Relaxed structures from a DFT study of the reaction C4H11O3Si* + H* → C4H10 + H2O3Si* at a full inhibitor layer of butyltrihydroxysilane (bound by Si(nBu)(OH)3 + NH2* → SiC4H11O3* + NH3; 3.4 per nm²) on amorphous Si3N4 with 4.3 NH2 and 4.3 NH per nm²

They can include metastable forms and reference structures, such as a clean host or a free molecule. Learned potentials proposed many of the starting structures, and made any amorphous part.

A slab (C16H64N42O12Si35), relaxed in r2SCAN+rVV10 with the first 39 atoms held:
169
Lattice="10.7284 0 0 0.5929 10.8538 0 0 0 30" pbc="T T F"
H 2.188 4.547 6
H 5.754 2.33 6.18
H 10.494 4.261 6.169
H 3.997 7.335 6.398
H 6.981 8.052 6.417
H 3.483 2.948 6.589
H 6.258 10.457 6.727
H 5.228 4.859 6.786
Si 1.007 4.577 6.898
H 1.956 8.568 7.009
H 10.335 1.802 7.178
N 3.734 6.919 7.282
Si 5.192 1.868 7.478
N 3.711 2.662 7.536
N 8.811 6.255 7.483
H 2.967 10.382 7.474
N 5.474 0.144 7.553
H 8.732 0.884 7.606
H 11.187 8.916 7.608
N 0.959 6.191 7.706
Si 7.428 7.49 7.714
N 8.138 0.096 7.828
Si 4.791 5.75 7.882
Si 2.231 7.385 7.867
N 10.335 8.554 8.019
N 1.193 3.546 8.275
Si 10.277 6.88 8.401
N 3.258 10.443 8.433
Si 10.619 2.415 8.501
N 6.178 6.616 8.522
Si 6.697 0.455 8.707
N 6.376 2.136 8.839
Si 2.889 3.427 8.774
Si 9.291 9.658 8.783
Si 8.696 4.95 8.914
N 7.897 8.588 8.904
N 9.094 3.269 8.985
N 3.942 4.813 9.137
N 2.371 7.853 9.543
Si 2.262 0.797 9.615
N 0.545 1.144 9.552
Si 3.48 9.259 9.633
Si 7.492 3.031 9.842
N 9.782 5.977 9.787
N 7.276 4.748 9.896
N 3.079 2.267 10.002
N 4.98 8.638 9.983
Si 6.629 8.939 10.016
Si 6.415 6.202 10.221
N 7.106 10.54 10.334
N 9.65 10.537 10.293
Si 3.93 5.068 10.829
N 3.394 10.553 10.817
Si 10.522 0.285 10.883
Si 1.999 7.048 11.092
N 5.002 6.269 11.225
N 6.927 7.65 11.173
N 2.313 5.325 11.296
Si 10.027 5.752 11.447
N 7.757 2.456 11.459
Si 8.437 10.328 11.486
Si 3.642 2.444 11.635
N 4.647 3.779 11.648
Si 4.809 7.943 11.621
N 0.966 9.694 11.593
N 0.407 7.043 11.713
N 10.503 4.111 11.78
N 3.08 7.986 12.135
N 4.727 1.245 12.192
N 10.456 1.365 12.249
Si 9.404 2.786 12.29
N 8.995 8.844 12.283
Si 4.343 10.709 12.274
Si 1.411 4.243 12.363
Si 10.657 8.551 12.356
Si 6.433 1.728 12.512
N 8.719 6.048 12.514
N 2.197 2.697 12.578
H 4.997 4.072 12.555
Si 7.934 7.534 12.566
N 5.196 9.284 12.676
Si 2.156 9.354 12.792
N 7.299 0.303 12.864
H 6.12 9.46 13.04
Si 1.231 1.409 13.229
H 8.546 5.323 13.211
N 2.899 10.83 13.329
H 3.343 6.822 13.728
O 6.261 2.695 13.812
N 0.889 8.722 13.835
H 8.084 10.76 13.779
N 9.034 3.288 13.891
O 1.289 4.905 13.851
O 7.15 7.706 13.977
H 9.875 3.577 14.381
H 1.048 7.911 14.423
H 8.527 2.649 14.491
O 3.517 6.223 14.479
O 0.753 1.729 14.746
H 11.058 9.809 14.964
Si 2.268 5.354 15.088
H 5.1 9.186 15.266
Si 5.99 2.478 15.411
H 3.296 3.323 15.449
O 4.476 1.815 15.467
Si 7.304 8.311 15.502
O 8.146 9.724 15.455
H 3.042 10.749 15.52
H 9.106 9.833 15.651
O 10.728 10.447 15.672
H 5.582 4.869 15.751
H 7.155 0.55 15.892
O 2.89 4.087 15.885
H 0.382 6.764 15.88
Si 0.512 0.748 16.054
O 7.118 1.509 16.066
C 5.605 8.709 16.117
H 7.221 4.365 16.172
H 4.153 1.411 16.28
C 6.158 4.096 16.273
C 1.246 6.269 16.341
H 5.041 7.782 16.275
O 1.987 0.079 16.355
O 8.212 7.293 16.401
H 2.462 8.052 16.584
H 7.797 6.485 16.716
H 0.798 5.5 16.985
H 9.828 2.362 17.139
C 2.021 7.267 17.21
H 6.171 10.496 17.205
C 5.528 9.619 17.351
H 4.505 9.997 17.449
C 10.629 1.705 17.503
H 1.561 3.096 17.485
H 2.871 6.758 17.688
H 4.68 3.885 17.825
C 5.762 4.04 17.753
H 11.069 8.462 17.793
H 5.734 6.171 17.944
H 10.141 1.015 18.2
C 0.982 2.523 18.216
H 6.242 3.185 18.242
C 1.155 7.917 18.283
C 6.131 5.315 18.499
H 7.225 5.423 18.505
H 6.917 8.512 18.583
H 2.41 9.653 18.597
H 1.695 1.84 18.693
C 5.916 8.953 18.664
H 10.434 4.155 18.782
H 0.681 7.131 18.883
H 5.227 8.124 18.857
H 2.086 4.874 19.169
C 1.946 8.856 19.184
C 0.43 3.485 19.262
H 2.743 8.319 19.706
H 6.573 10.755 19.674
C 5.871 9.932 19.83
C 1.531 4.305 19.92
H 4.525 5.308 19.95
C 5.616 5.352 19.93
H 1.309 9.32 19.94
H 4.872 10.363 19.934
H 10.598 2.925 20.02
H 2.246 3.657 20.434
H 5.925 6.264 20.445
H 5.992 4.501 20.504
H 1.135 5.012 20.652
H 6.127 9.449 20.775

A slab (C12H54N42O12Si35), relaxed in r2SCAN+rVV10 with the first 39 atoms held:
155
Lattice="10.7284 0 0 0.5929 10.8538 0 0 0 30" pbc="T T F"
H 2.188 4.547 6
H 5.754 2.33 6.18
H 10.494 4.261 6.169
H 3.997 7.335 6.398
H 6.981 8.052 6.417
H 3.483 2.948 6.589
H 6.258 10.457 6.727
H 5.228 4.859 6.786
Si 1.007 4.577 6.898
H 1.956 8.568 7.009
H 10.335 1.802 7.178
N 3.734 6.919 7.282
Si 5.192 1.868 7.478
N 3.711 2.662 7.536
N 8.811 6.255 7.483
H 2.967 10.382 7.474
N 5.474 0.144 7.553
H 8.732 0.884 7.606
H 11.187 8.916 7.608
N 0.959 6.191 7.706
Si 7.428 7.49 7.714
N 8.138 0.096 7.828
Si 4.791 5.75 7.882
Si 2.231 7.385 7.867
N 10.335 8.554 8.019
N 1.193 3.546 8.275
Si 10.277 6.88 8.401
N 3.258 10.443 8.433
Si 10.619 2.415 8.501
N 6.178 6.616 8.522
Si 6.697 0.455 8.707
N 6.376 2.136 8.839
Si 2.889 3.427 8.774
Si 9.291 9.658 8.783
Si 8.696 4.95 8.914
N 7.897 8.588 8.904
N 9.094 3.269 8.985
N 3.942 4.813 9.137
N 2.371 7.853 9.543
N 0.548 1.133 9.534
Si 2.267 0.797 9.608
Si 3.484 9.256 9.627
Si 7.494 3.037 9.84
N 9.785 5.977 9.796
N 7.271 4.75 9.886
N 3.081 2.266 9.997
N 4.979 8.629 9.994
Si 6.629 8.926 10.017
Si 6.411 6.201 10.221
N 7.097 10.533 10.336
N 9.644 10.531 10.297
Si 3.92 5.082 10.83
N 3.41 10.554 10.802
Si 10.534 0.261 10.86
Si 1.988 7.067 11.115
N 6.968 7.626 11.141
N 4.998 6.28 11.234
N 2.305 5.337 11.316
N 7.772 2.494 11.469
Si 10.028 5.744 11.457
Si 8.422 10.325 11.49
Si 3.657 2.458 11.622
N 4.66 3.792 11.629
Si 4.778 7.948 11.638
N 0.987 9.674 11.563
N 10.481 4.099 11.813
N 0.399 7.047 11.754
N 4.741 1.259 12.189
N 10.502 1.344 12.215
N 3.068 7.998 12.167
Si 4.37 10.711 12.242
Si 9.419 2.733 12.301
N 8.985 8.855 12.306
Si 1.403 4.247 12.389
Si 10.652 8.575 12.371
Si 6.446 1.759 12.514
H 5.001 4.079 12.541
N 8.705 6.029 12.517
N 2.221 2.717 12.566
Si 7.928 7.528 12.55
N 5.217 9.288 12.668
Si 2.152 9.39 12.815
N 7.246 0.289 12.86
H 6.139 9.475 13.039
Si 1.283 1.41 13.188
N 2.352 0.006 13.304
H 8.758 5.516 13.389
H 7.773 0.191 13.72
O 6.25 2.736 13.807
O 1.236 4.893 13.87
H 3.318 6.685 13.915
O 7.095 7.634 13.934
N 0.835 8.88 13.851
N 9.091 2.76 13.991
H 8.294 3.281 14.325
H 0.936 8.191 14.584
O 0.757 1.726 14.69
O 3.415 6.105 14.688
H 10.632 10.399 14.721
H 3.789 1.281 14.941
O 9.399 0.188 15.106
Si 9.909 1.764 15.126
Si 2.052 5.348 15.211
O 4.124 2.089 15.345
H 4.769 8.464 15.27
Si 5.722 2.502 15.36
Si 7.132 8.143 15.49
H 8.661 9.941 15.496
H 10.814 6.754 15.618
O 7.734 9.658 15.62
H 2.953 3.349 15.829
H 5.168 4.812 15.839
H 6.638 0.436 15.919
O 6.657 1.398 16.077
C 5.405 8.256 16.138
O 2.436 4.103 16.169
H 6.858 4.495 16.181
C 0.936 6.435 16.234
O 8.142 7.056 16.196
H 2.221 8.193 16.178
C 5.848 4.079 16.29
H 5.089 7.27 16.489
O 9.776 2.344 16.633
H 10.557 8.857 16.732
H 5.366 10.318 16.803
H 10.513 2.9 16.907
C 1.595 7.652 16.899
H 0.483 5.802 17.006
H 8.446 7.251 17.085
C 5.173 9.321 17.216
H 1.735 10.428 17.176
C 0.582 8.625 17.496
H 4.116 9.319 17.504
H 2.293 7.317 17.675
C 5.523 3.889 17.778
H 4.57 3.36 17.889
C 1.207 9.921 17.989
H 4.635 5.81 18.104
H 6.287 3.25 18.233
H 7.083 9.152 18.2
H 10.773 8.128 18.313
H 6.365 5.768 18.386
H 11.182 10.613 18.369
C 5.437 5.204 18.54
C 6.019 9.148 18.473
H 1.931 9.732 18.787
H 5.812 8.168 18.917
H 5.407 0.376 19.059
C 5.766 10.253 19.489
H 4.718 10.267 19.795
C 5.18 5.007 20.027
H 4.238 4.478 20.189
H 6.375 10.127 20.386
H 5.974 4.412 20.486
H 5.124 5.959 20.559
